Relaxed structures: P-6m2 WC(11-20) on P21/c MoO2(100)

2 cells of WC(11-20) on 1 of MoO2(100), with [1-100] along [010]; the film is strained by −0.5% and −3.3% in the plane and +1.1% along its normal. The learned potential PET-MAD placed the film on the substrate, for up to three pairs of terminations. DFT then relaxed up to 6 Å on each side of the interface, with the rest of the substrate held and the rest of the film rigid, and the same atoms of each slab alone.

The slab of P21/c MoO2(100) alone (12 Mo and 24 O atoms), relaxed in r2SCAN+rVV10:
36
Lattice="4.8651 0 0 0 5.6361 0 0 0 26.88" pbc="T T F"
O 1.11 2.232 6.838
O 1.326 5.053 6.839
Mo 0.163 0.651 7.584
Mo 2.275 3.469 7.583
O 3.524 1.947 8.049
O 3.774 4.765 8.047
O 1.075 1.069 9.199
O 1.359 3.888 9.195
Mo 2.508 2.322 9.758
Mo 4.791 5.139 9.755
O 3.407 0.657 10.515
O 3.895 3.472 10.514
O 1.475 2.28 11.546
O 0.959 5.097 11.546
Mo 2.395 0.596 12.339
Mo 0.038 3.414 12.339
O 3.8 1.85 12.904
O 3.498 4.668 12.904
O 1.367 1.037 13.977
O 1.066 3.855 13.977
Mo 4.827 2.291 14.541
Mo 2.471 5.109 14.541
O 3.918 0.6 15.315
O 3.381 3.419 15.316
O 0.958 2.244 16.363
O 1.474 5.061 16.363
Mo 0.072 0.574 17.112
Mo 2.361 3.392 17.112
O 3.499 1.822 17.66
O 3.799 4.64 17.66
O 1.078 0.971 18.82
O 1.354 3.788 18.82
Mo 2.585 2.263 19.266
Mo 4.713 5.081 19.266
O 3.517 0.631 20.017
O 3.78 3.45 20.017

The strained slab of P-6m2 WC(11-20) alone (16 C and 16 W atoms), relaxed in r2SCAN+rVV10:
32
Lattice="4.8651 0 0 0 5.6361 0 0 0 24" pbc="T T F"
W 2.753 0.723 6.945
W 2.753 3.541 6.945
C 1.296 2.132 6.995
C 1.296 4.95 6.994
W 0.39 0.723 8.328
C 3.63 2.132 8.335
W 0.39 3.541 8.328
C 3.63 4.95 8.335
W 2.818 0.723 9.809
C 1.182 2.132 9.807
W 2.818 3.541 9.809
C 1.182 4.95 9.807
W 0.379 0.723 11.267
C 3.613 2.132 11.275
W 0.379 3.541 11.267
C 3.613 4.95 11.275
W 2.812 0.724 12.74
C 1.176 2.131 12.738
W 2.812 3.542 12.74
C 1.176 4.95 12.738
W 0.383 0.723 14.2
C 3.611 2.131 14.202
W 0.383 3.541 14.2
C 3.611 4.949 14.202
W 2.821 0.724 15.706
C 1.184 2.13 15.686
W 2.821 3.542 15.706
C 1.184 4.948 15.686
C 3.717 2.129 17.005
C 3.717 4.947 17.005
W 0.308 0.722 17.061
W 0.308 3.54 17.061
